Relaxed structures from a DFT study of an O vacancy near the interface of monoclinic HfO2(001) on amorphous SiO2

They can include metastable forms and reference structures, such as a clean host or a free molecule. Learned potentials proposed many of the starting structures, and made any amorphous part.

A periodic cell (Hf50O177Si39, charge +1, net moment 1 μB), relaxed in r2SCAN:
266
Lattice="11.4649 0 0 0.1224 11.5557 0 0 0 26.6217" pbc="T T T"
O 0.608 4.113 0.129
O 2.874 8.628 0.109
O 8.019 8.804 0.115
O 3.396 11.319 0.06
O 10.456 1.918 0.155
O 1.14 6.713 0.18
O 6.119 4.164 0.303
O 2.764 2.29 0.546
O 9.637 5.231 0.496
O 0.577 9.294 0.503
O 7.435 0.267 0.61
O 5.515 7.012 0.73
Hf 5.669 11.406 0.669
Hf 3.613 6.795 0.965
Hf 10.014 9.048 0.999
Hf 0.767 2.209 1.273
Hf 7.706 4.462 1.277
Hf 9.104 0.785 1.421
Hf 4.692 3.179 1.402
Hf 2.405 10.092 1.559
Hf 0.165 5.602 1.654
Hf 6.841 8.006 1.705
O 1.17 0.297 1.771
O 8.284 2.672 1.825
O 3.609 4.915 1.761
O 5.866 9.742 1.887
O 10.589 7.338 1.961
O 5.457 1.437 2.354
O 10.125 10.664 2.393
O 7.757 6.16 2.458
O 0.91 3.756 2.585
O 3.301 8.344 2.571
O 8.618 8.667 2.74
O 10.801 1.725 2.767
O 6.285 4.014 2.834
O 1.672 6.276 2.843
O 3.852 10.961 2.769
O 3.546 2.858 3.244
O 10.328 5.118 3.241
O 8.136 0.545 3.288
O 1.247 9.729 3.27
O 5.885 7.576 3.488
Hf 7.141 2.287 3.711
Hf 2.622 4.616 3.732
Hf 9.483 6.968 3.733
Hf 0.337 11.551 3.683
Hf 4.835 9.355 3.76
Hf 3.972 1.048 4.042
Hf 8.66 10.295 4.125
Hf 10.858 3.346 4.189
Hf 6.316 5.687 4.196
Hf 1.781 7.938 4.157
O 1.934 0.787 4.405
O 8.851 3.032 4.513
O 4.323 5.39 4.487
O 11.225 7.567 4.548
O 6.652 10.019 4.467
O 5.865 1.309 5.037
O 1.316 3.639 5.124
O 8.223 5.929 5.121
O 10.548 10.553 5.051
O 3.656 8.255 5.168
O 4.371 10.732 5.347
O 11.156 1.47 5.353
O 6.6 3.78 5.394
O 2.067 6.083 5.426
O 8.95 8.385 5.382
O 3.596 2.041 5.909
O 1.363 8.974 5.925
O 8.277 11.296 5.938
O 10.496 4.38 5.973
O 5.958 6.589 6.06
Hf 1.594 1.736 6.311
Hf 6.276 10.956 6.317
Hf 8.475 4.051 6.372
Hf 3.927 6.354 6.402
Hf 10.85 8.616 6.358
Hf 9.904 0.416 6.734
Hf 5.317 2.746 6.735
Hf 0.777 5.06 6.812
Hf 7.701 7.345 6.812
Hf 3.11 9.653 6.764
O 2.14 11.443 7.045
O 8.97 2.234 7.14
O 4.366 4.529 7.146
O 6.713 9.119 7.106
O 11.317 6.855 7.235
O 10.882 10.269 7.65
O 6.21 1.041 7.664
O 1.654 3.344 7.725
O 8.577 5.646 7.781
O 4.006 7.951 7.778
O 4.779 10.515 7.938
O 0.1 1.284 7.96
O 7.015 3.62 8.006
O 9.351 8.189 8.036
O 2.446 5.911 8.052
O 8.83 0.08 8.531
O 4.278 2.427 8.549
O 2.006 9.294 8.513
O 11.158 4.707 8.634
O 6.67 7.032 8.694
Hf 7.912 1.87 8.925
Hf 1.09 11.11 8.895
Hf 3.324 4.205 8.997
Hf 5.668 8.804 8.962
Hf 10.232 6.514 9.087
Hf 4.703 0.594 9.303
Hf 0.162 2.89 9.392
Hf 9.383 9.824 9.374
Hf 7.1 5.202 9.459
Hf 2.498 7.553 9.475
O 2.707 0.248 9.676
O 7.392 9.539 9.728
O 9.637 2.437 9.878
O 5.094 4.885 9.87
O 0.532 7.098 9.929
O 11.265 10.126 10.213
O 6.593 0.838 10.262
O 2.028 3.173 10.315
O 8.97 5.385 10.419
O 4.436 7.731 10.402
O 7.336 3.291 10.549
O 5.136 10.23 10.523
O 0.461 0.99 10.555
O 2.833 5.602 10.65
O 9.691 7.928 10.722
O 4.318 1.615 11.081
O 2.118 8.841 11.116
O 8.97 10.953 11.145
O 11.256 3.86 11.272
Hf 2.313 1.205 11.547
O 6.715 6.103 11.52
Hf 9.218 3.619 11.614
Hf 7.062 10.458 11.616
Hf 4.708 5.913 11.652
Hf 0.119 8.254 11.72
Hf 6.132 2.191 11.812
Hf 10.752 11.536 11.846
Hf 3.863 9.463 11.919
Hf 1.558 4.587 12.05
Hf 8.412 7.02 12.375
O 7.523 8.749 12.364
O 3.033 11.14 12.364
O 5.006 3.847 12.502
O 1.467 6.883 12.587
O 11.002 9.833 12.719
O 9.64 1.657 12.808
O 7.214 0.665 12.891
O 2.538 2.883 12.858
O 4.018 7.702 13.011
O 0.702 0.659 13.15
O 7.607 3.071 13.063
O 9.36 4.928 13.11
O 5.467 10.5 13.098
O 10.481 7.069 13.158
O 3.286 5.388 13.288
O 4.773 1.583 13.618
Si 3.995 3.09 13.559
Si 2.721 6.883 13.607
Si 8.251 1.704 13.664
O 0.481 4.781 13.668
Si 10.596 5.593 13.943
Si 5.034 0.035 14.258
O 8.056 6.916 14.344
O 1.608 9.827 14.267
Si 0.842 11.295 14.473
O 3.876 3.506 15.07
O 2.311 7.407 15.085
O 3.936 10.997 15.096
O 10.796 11.034 15.058
O 8.205 1.68 15.286
O 6.138 0.252 15.405
O 10.432 5.443 15.545
Si 1.6 8.798 15.537
O 8.947 9.114 15.508
O 1.541 0.426 15.711
Si 8.193 7.676 15.742
O 11.507 8.625 15.908
Si 10.339 9.765 15.977
Si 6.889 1.395 16.248
Si 2.905 11.119 16.319
O 5.998 2.753 16.441
O 6.726 7.899 16.36
Si 4.602 3.595 16.497
O 2.406 9.607 16.704
O 4.763 5.179 16.768
O 8.966 6.9 16.971
Si 10.219 5.89 17.078
O 3.532 2.988 17.534
O 10.218 10.289 17.484
O 3.438 0.327 17.57
O 11.53 6.656 17.642
O 4.534 7.739 17.613
O 7.209 0.791 17.713
Si 6.049 8.337 17.742
Si 4.144 6.183 17.887
O 6.295 9.92 17.864
O 2.557 6.029 18.036
O 10.005 4.671 18.172
Si 3.089 1.696 18.375
O 1.511 1.692 18.69
Si 7.033 11.084 18.714
Si 1.173 6.383 18.775
O 6.625 7.684 19.13
Si 10.062 10.555 19.053
O 4.864 5.711 19.258
O 10.754 0.339 19.43
O 8.467 10.668 19.365
Si 10.704 4.353 19.629
O 3.986 1.741 19.703
O 0.652 5.148 19.685
O 1.357 7.684 19.701
Si 0.383 1.448 19.829
O 10.752 9.351 19.9
O 5.965 11.395 19.887
O 11 2.808 19.954
Si 6.093 6.434 20.002
O 7.31 5.402 20.217
Si 0.726 8.914 20.509
O 1.814 10.125 20.464
Si 4.825 0.79 20.691
O 9.761 4.84 20.859
O 1.177 1.006 21.2
Si 8.283 5.008 21.441
O 5.486 6.84 21.466
O 5.821 1.719 21.551
Si 2.203 11.248 21.581
O 3.806 11.548 21.555
O 5.17 4.217 21.966
O 7.707 3.63 22.13
O 0.519 8.516 22.077
Si 6.206 3.036 22.368
Si 5.03 5.726 22.546
O 8.277 6.244 22.524
O 1.749 10.629 23.035
O 3.538 5.887 23.1
Si 0.764 9.373 23.423
O 6.033 5.837 23.823
O 6 2.572 23.919
Si 7.448 6.587 23.878
O 10.825 9.912 23.996
O 7.216 8.123 24.285
O 10.08 0.807 24.368
O 1.559 4.957 24.356
O 11.091 3.186 24.513
Si 3.162 5.265 24.547
O 8.304 10.421 24.517
O 3.482 1.443 24.579
O 1.34 8.408 24.593
Si 9.818 10.839 24.823
Si 4.735 2.474 24.893
O 3.965 3.9 24.907
O 8.324 5.862 25.064
Si 11.022 1.737 25.247
Si 0.33 4.464 25.206
Si 7.325 9.39 25.307
O 1.076 1.208 25.661
O 3.457 6.27 25.713
O 5.976 10.14 25.742
Si 9.695 6.187 25.814
O 10.203 7.667 25.893
Si 2.723 1.113 25.978
Si 1.384 8.202 26.189
O 5.164 1.852 26.355
O 9.983 10.813 26.443

A periodic cell (Hf50O177Si39, charge +2), relaxed in r2SCAN:
266
Lattice="11.4649 0 0 0.1224 11.5557 0 0 0 26.6217" pbc="T T T"
O 3.348 11.487 0.047
O 3.073 8.706 0.136
O 10.683 1.612 0.156
O 0.259 4.149 0.217
O 6.342 4.204 0.323
O 9.105 5.796 0.341
O 1.263 6.871 0.254
O 0.823 9.487 0.391
O 7.366 0.362 0.561
Hf 5.642 11.416 0.71
Hf 3.531 6.785 1.106
O 5.45 6.867 1.099
Hf 10.484 9.194 1.22
Hf 9.06 0.795 1.389
Hf 0.715 2.254 1.441
Hf 7.877 4.548 1.366
Hf 4.96 3.305 1.456
Hf 0.232 5.696 1.631
Hf 2.515 10.168 1.58
O 3.585 4.803 1.677
O 8.443 2.712 1.807
Hf 6.865 7.967 1.778
O 1.333 0.433 1.865
O 5.971 9.734 1.883
O 10.771 7.402 2.093
O 5.569 1.509 2.415
O 10.215 10.823 2.468
O 0.925 3.863 2.637
O 7.774 6.197 2.643
O 3.33 8.438 2.628
O 8.712 8.72 2.676
O 4.01 11.032 2.702
O 10.814 1.778 2.843
O 1.827 6.295 2.791
O 6.359 4.031 2.879
O 3.469 2.791 3.101
O 10.278 5.129 3.119
O 1.176 9.724 3.15
O 8.13 0.557 3.253
O 5.986 7.664 3.618
Hf 2.671 4.583 3.731
Hf 0.261 0.048 3.752
Hf 7.199 2.293 3.754
Hf 9.514 7.009 3.764
Hf 4.907 9.391 3.797
Hf 4.035 1.096 4.053
Hf 8.703 10.333 4.147
Hf 10.875 3.434 4.23
Hf 1.821 7.971 4.184
Hf 6.372 5.723 4.272
O 2.013 0.742 4.463
O 4.364 5.4 4.453
O 6.707 10.095 4.477
O 8.896 3.061 4.554
O 11.282 7.537 4.607
O 5.911 1.36 5.071
O 1.355 3.676 5.136
O 10.593 10.594 5.079
O 8.289 5.978 5.2
O 3.697 8.293 5.187
O 4.422 10.773 5.347
O 11.221 1.517 5.379
O 6.653 3.83 5.429
O 2.106 6.13 5.416
O 8.997 8.439 5.368
O 3.638 2.15 5.854
O 1.397 9.078 5.874
O 8.324 11.363 5.931
O 10.531 4.476 5.964
O 5.988 6.604 6.106
Hf 1.65 1.77 6.339
Hf 6.325 10.995 6.346
Hf 8.512 4.093 6.424
Hf 3.956 6.388 6.42
Hf 10.893 8.65 6.379
Hf 9.951 0.458 6.77
Hf 5.359 2.789 6.764
Hf 0.824 5.11 6.84
Hf 3.153 9.694 6.787
Hf 7.744 7.379 6.853
O 6.752 9.152 7.104
O 2.22 11.498 7.086
O 9.035 2.284 7.175
O 4.402 4.565 7.156
O 11.389 6.913 7.276
O 6.246 1.074 7.681
O 1.686 3.38 7.73
O 10.922 10.3 7.665
O 8.615 5.673 7.827
O 4.038 7.98 7.784
O 4.817 10.541 7.945
O 0.147 1.306 7.98
O 7.047 3.644 8.029
O 9.387 8.219 8.028
O 2.483 5.939 8.055
O 8.859 0.108 8.531
O 4.281 2.438 8.532
O 2.019 9.309 8.496
O 11.186 4.733 8.634
O 6.71 7.065 8.71
Hf 1.127 11.137 8.922
Hf 7.947 1.897 8.955
Hf 3.356 4.231 9.013
Hf 5.698 8.831 8.982
Hf 10.266 6.547 9.115
Hf 4.73 0.62 9.324
Hf 0.19 2.92 9.413
Hf 9.416 9.849 9.395
Hf 7.131 5.234 9.499
Hf 2.525 7.582 9.497
O 2.742 0.251 9.706
O 7.421 9.576 9.724
O 9.672 2.448 9.902
O 5.122 4.893 9.881
O 0.571 7.104 9.958
O 11.301 10.158 10.226
O 6.618 0.868 10.275
O 2.059 3.201 10.316
O 4.468 7.757 10.404
O 9.006 5.421 10.454
O 5.166 10.256 10.533
O 0.496 1.018 10.575
O 7.373 3.315 10.571
O 2.866 5.632 10.657
O 9.728 7.972 10.699
O 4.341 1.651 11.08
O 2.15 8.871 11.114
O 8.996 10.987 11.143
O 11.285 3.881 11.279
O 6.733 6.117 11.508
Hf 2.341 1.219 11.572
Hf 9.248 3.628 11.646
Hf 7.091 10.484 11.63
Hf 4.729 5.925 11.673
Hf 0.148 8.284 11.736
Hf 6.157 2.213 11.836
Hf 10.653 0.013 11.865
Hf 3.899 9.482 11.935
Hf 1.588 4.611 12.058
O 7.556 8.767 12.347
Hf 8.428 7.027 12.373
O 3.06 11.155 12.38
O 5.027 3.867 12.524
O 1.496 6.918 12.606
O 11.002 9.855 12.722
O 9.658 1.681 12.835
O 7.24 0.684 12.902
O 2.556 2.901 12.859
O 4.054 7.703 13.002
O 7.625 3.09 13.087
O 9.392 4.938 13.123
O 10.49 7.09 13.137
O 5.49 10.511 13.107
O 0.711 0.652 13.179
O 3.307 5.398 13.297
O 4.791 1.592 13.607
Si 4.01 3.099 13.573
Si 2.754 6.898 13.62
Si 8.266 1.722 13.695
O 0.511 4.806 13.666
Si 10.629 5.623 13.936
Si 5.038 0.046 14.266
O 7.987 6.877 14.3
O 1.619 9.816 14.27
Si 0.837 11.274 14.498
O 3.864 3.471 15.089
O 2.373 7.418 15.099
O 3.93 11.015 15.088
O 10.796 10.976 15.082
O 8.204 1.692 15.313
O 6.14 0.266 15.407
O 10.475 5.518 15.528
Si 1.632 8.794 15.549
O 8.969 8.997 15.477
O 1.53 0.419 15.73
Si 8.119 7.614 15.717
O 11.544 8.572 15.902
Si 10.341 9.677 15.969
Si 6.883 1.4 16.273
O 6.653 7.906 16.305
Si 2.912 11.131 16.328
O 5.993 2.761 16.467
Si 4.59 3.598 16.517
O 4.698 5.195 16.741
O 2.418 9.619 16.713
O 8.803 6.759 16.938
Si 10.127 5.849 17.063
O 10.163 10.161 17.479
O 3.467 0.341 17.565
O 3.533 3 17.57
O 4.445 7.738 17.552
O 7.188 0.754 17.719
Si 5.978 8.283 17.713
Si 3.986 6.198 17.812
O 11.314 6.705 17.75
O 2.385 6.076 17.874
O 6.277 9.854 17.889
O 9.979 4.53 18.033
Si 3.096 1.694 18.392
O 1.512 1.662 18.672
Si 7.013 11.036 18.713
Si 1.054 6.34 18.753
Si 10.034 10.471 19.041
O 6.509 7.538 19.075
O 4.587 5.707 19.23
O 10.768 0.241 19.358
O 8.447 10.626 19.366
Si 10.637 4.239 19.514
O 0.587 5.034 19.592
O 3.982 1.725 19.729
Si 0.361 1.375 19.776
O 1.296 7.566 19.763
O 10.938 2.709 19.895
Si 5.919 6.29 19.918
O 10.697 9.27 19.912
O 5.949 11.362 19.879
O 7.057 5.142 20.016
O 1.763 10.027 20.426
Si 0.665 8.826 20.522
Si 4.8 0.731 20.696
O 9.604 4.743 20.655
O 1.146 0.93 21.151
Si 8.122 4.914 21.216
O 5.395 6.67 21.423
Si 2.166 11.167 21.514
O 3.767 11.454 21.502
O 5.779 1.598 21.636
O 7.621 3.595 22.072
O 5.043 4.058 22.057
O 8.081 6.3 22.092
O 0.45 8.47 22.102
Si 6.168 2.938 22.413
Si 5.01 5.596 22.564
O 1.725 10.57 22.975
O 3.572 5.852 23.228
Si 0.749 9.339 23.422
Si 7.399 6.713 23.496
O 6.153 5.707 23.732
O 6.768 8.19 23.842
O 6.036 2.486 23.991
O 10.825 9.82 24.094
O 9.85 0.628 24.474
O 3.537 1.407 24.457
O 8.637 6.5 24.521
O 8.237 10.121 24.542
O 11.473 2.771 24.567
O 1.462 8.42 24.567
O 1.733 4.766 24.676
Si 3.29 5.263 24.699
Si 4.747 2.439 24.94
Si 9.701 10.622 24.908
O 4.122 3.914 25.061
Si 7.029 9.198 25.088
O 1.007 0.425 25.202
Si 11.091 1.324 25.188
Si 0.994 3.648 25.49
Si 2.506 0.92 25.607
O 3.574 6.333 25.812
O 5.902 10.096 25.779
Si 8.96 7.063 25.97
Si 1.61 8.291 26.147
O 10.163 8.069 26.175
O 1.992 2.445 26.291
O 7.638 8.123 26.334
O 5.016 1.908 26.477
O 9.793 10.68 26.552

A periodic cell (Hf50O177Si39, charge +2), relaxed in HSE06:
266
Lattice="11.4649 0 0 0.1224 11.5557 0 0 0 26.6217" pbc="T T T"
O 3.335 11.478 0.033
O 10.687 1.6 0.144
O 3.065 8.695 0.122
O 0.264 4.138 0.209
O 6.332 4.173 0.318
O 9.055 5.793 0.308
O 1.269 6.858 0.252
O 0.815 9.461 0.399
O 7.368 0.35 0.558
Hf 5.65 11.403 0.691
Hf 3.538 6.779 1.087
O 5.456 6.861 1.061
Hf 10.46 9.174 1.199
Hf 9.062 0.786 1.381
Hf 0.717 2.243 1.428
Hf 7.865 4.534 1.35
Hf 4.956 3.289 1.456
Hf 0.245 5.686 1.628
Hf 2.509 10.16 1.569
O 3.598 4.804 1.687
O 8.441 2.701 1.798
Hf 6.864 7.951 1.758
O 1.332 0.424 1.859
O 5.971 9.719 1.865
O 10.77 7.385 2.079
O 5.569 1.502 2.41
O 10.217 10.808 2.453
O 0.929 3.85 2.626
O 7.772 6.184 2.631
O 3.327 8.428 2.611
O 8.715 8.705 2.654
O 4.013 11.018 2.687
O 10.82 1.768 2.828
O 1.831 6.283 2.786
O 6.364 4.018 2.868
O 3.47 2.779 3.085
O 10.287 5.119 3.105
O 8.137 0.545 3.24
O 1.197 9.726 3.155
O 5.979 7.648 3.586
Hf 0.264 0.035 3.739
Hf 7.204 2.278 3.741
Hf 2.677 4.572 3.72
Hf 9.518 6.992 3.748
Hf 4.908 9.378 3.776
Hf 4.034 1.083 4.043
Hf 8.703 10.319 4.137
Hf 10.877 3.42 4.221
Hf 1.822 7.962 4.174
Hf 6.373 5.711 4.262
O 2.013 0.739 4.453
O 8.899 3.052 4.544
O 4.368 5.383 4.453
O 6.709 10.077 4.466
O 11.283 7.533 4.593
O 5.91 1.353 5.059
O 1.352 3.669 5.126
O 10.591 10.587 5.066
O 8.286 5.971 5.186
O 3.694 8.288 5.171
O 9.004 8.427 5.349
O 4.429 10.761 5.329
O 11.227 1.505 5.364
O 6.661 3.818 5.414
O 2.114 6.117 5.403
O 3.641 2.143 5.836
O 10.532 4.466 5.947
O 1.399 9.059 5.867
O 8.326 11.353 5.912
O 5.99 6.603 6.084
Hf 1.656 1.763 6.323
Hf 6.329 10.987 6.328
Hf 8.518 4.084 6.408
Hf 3.961 6.38 6.404
Hf 10.898 8.642 6.365
Hf 9.951 0.45 6.758
Hf 5.361 2.784 6.752
Hf 0.824 5.103 6.827
Hf 7.744 7.373 6.84
Hf 3.154 9.688 6.773
O 4.408 4.56 7.149
O 6.757 9.147 7.096
O 2.218 11.488 7.072
O 9.036 2.273 7.163
O 11.387 6.902 7.262
O 6.243 1.067 7.667
O 1.685 3.373 7.718
O 10.921 10.293 7.65
O 8.609 5.668 7.809
O 4.035 7.975 7.767
O 4.823 10.532 7.926
O 0.151 1.296 7.963
O 7.055 3.632 8.011
O 2.488 5.927 8.037
O 9.392 8.209 8.012
O 8.858 0.097 8.514
O 4.284 2.431 8.512
O 2.027 9.306 8.484
O 11.187 4.723 8.612
O 6.708 7.057 8.688
Hf 7.947 1.885 8.937
Hf 1.129 11.128 8.904
Hf 3.359 4.22 8.995
Hf 5.7 8.822 8.963
Hf 10.267 6.533 9.096
Hf 4.729 0.612 9.308
Hf 0.188 2.91 9.399
Hf 9.413 9.838 9.384
Hf 7.13 5.226 9.483
Hf 2.521 7.572 9.48
O 2.742 0.254 9.686
O 7.42 9.566 9.717
O 9.672 2.438 9.887
O 5.124 4.886 9.869
O 0.569 7.094 9.943
O 11.295 10.16 10.208
O 6.613 0.866 10.261
O 2.053 3.202 10.303
O 9.002 5.407 10.427
O 4.463 7.756 10.386
O 7.378 3.306 10.55
O 5.168 10.247 10.516
O 0.502 1.012 10.563
O 2.872 5.624 10.638
O 9.734 7.957 10.685
O 4.34 1.651 11.056
O 2.147 8.849 11.099
O 8.997 10.974 11.129
O 11.282 3.876 11.254
O 6.735 6.116 11.488
Hf 2.349 1.216 11.551
Hf 9.249 3.619 11.622
Hf 7.092 10.476 11.615
Hf 4.73 5.922 11.651
Hf 0.147 8.269 11.72
Hf 10.657 0 11.85
Hf 6.153 2.213 11.818
Hf 3.895 9.473 11.914
Hf 1.583 4.606 12.038
O 7.553 8.763 12.34
O 3.048 11.142 12.345
Hf 8.423 7.023 12.373
O 5.03 3.869 12.508
O 1.493 6.893 12.588
O 11.016 9.844 12.701
O 9.651 1.667 12.817
O 2.56 2.899 12.842
O 7.231 0.682 12.883
O 4.045 7.687 12.977
O 7.631 3.08 13.06
O 9.379 4.943 13.093
O 10.488 7.08 13.133
O 5.479 10.512 13.088
O 0.699 0.632 13.177
O 3.305 5.383 13.277
O 4.795 1.602 13.576
Si 4.01 3.11 13.555
O 0.497 4.79 13.639
Si 2.752 6.882 13.598
Si 8.261 1.713 13.675
Si 10.619 5.605 13.916
Si 5.034 0.059 14.237
O 7.982 6.871 14.299
O 1.616 9.8 14.261
Si 0.816 11.245 14.487
O 3.878 3.464 15.074
O 2.374 7.406 15.073
O 10.78 10.935 15.07
O 3.908 11.07 15.053
O 8.194 1.686 15.291
O 6.131 0.265 15.382
O 10.463 5.473 15.506
Si 1.652 8.784 15.539
O 8.995 8.944 15.517
O 1.492 0.383 15.733
Si 8.126 7.574 15.729
O 0.112 8.572 15.936
Si 10.355 9.653 15.988
Si 6.879 1.389 16.255
O 6.668 7.883 16.323
Si 2.903 11.13 16.303
O 5.992 2.747 16.464
Si 4.589 3.581 16.509
O 4.69 5.174 16.745
O 2.469 9.602 16.68
O 8.793 6.684 16.931
Si 10.125 5.788 17.046
O 3.444 0.331 17.549
O 10.178 10.164 17.486
O 3.53 2.978 17.553
O 4.454 7.712 17.557
O 7.183 0.728 17.694
O 11.313 6.648 17.721
Si 5.983 8.259 17.723
Si 3.986 6.178 17.818
O 2.386 6.063 17.886
O 6.279 9.829 17.902
O 9.99 4.476 18.023
Si 3.087 1.679 18.382
O 1.508 1.655 18.674
Si 1.042 6.316 18.744
Si 7.014 11.024 18.703
Si 10.034 10.47 19.045
O 6.511 7.514 19.081
O 4.588 5.686 19.231
O 10.765 0.238 19.366
O 8.447 10.627 19.358
Si 10.636 4.212 19.513
O 0.577 5.019 19.594
O 3.975 1.701 19.716
O 1.258 7.55 19.746
Si 0.366 1.361 19.783
O 10.95 2.694 19.92
Si 5.917 6.267 19.917
O 10.685 9.272 19.923
O 5.955 11.362 19.867
O 7.045 5.113 20.013
O 1.761 9.995 20.424
Si 0.651 8.808 20.521
O 9.591 4.717 20.639
Si 4.796 0.715 20.683
O 1.155 0.899 21.146
Si 8.114 4.889 21.206
O 5.391 6.654 21.416
Si 2.171 11.134 21.505
O 3.77 11.425 21.483
O 5.764 1.588 21.629
O 7.616 3.574 22.067
O 5.046 4.047 22.06
O 8.074 6.28 22.07
O 0.442 8.448 22.098
Si 6.163 2.921 22.408
Si 5.01 5.584 22.559
O 1.731 10.539 22.965
O 3.571 5.835 23.218
Si 0.745 9.32 23.414
Si 7.397 6.714 23.469
O 6.152 5.712 23.722
O 6.773 8.193 23.811
O 6.029 2.466 23.984
O 10.824 9.818 24.076
O 3.534 1.395 24.449
O 9.848 0.622 24.462
O 8.641 6.508 24.484
O 8.239 10.118 24.518
O 11.459 2.766 24.558
O 1.444 8.407 24.568
O 1.729 4.744 24.658
Si 3.283 5.243 24.684
Si 4.742 2.424 24.933
Si 9.701 10.616 24.889
O 4.116 3.897 25.045
Si 7.03 9.196 25.059
O 1.005 0.424 25.179
Si 11.088 1.317 25.175
Si 0.986 3.636 25.478
Si 2.501 0.911 25.593
O 3.558 6.308 25.801
O 5.909 10.093 25.756
Si 8.943 7.056 25.939
Si 1.602 8.277 26.144
O 10.153 8.048 26.162
O 1.981 2.433 26.274
O 7.632 8.122 26.301
O 5.004 1.894 26.47
O 9.792 10.668 26.532
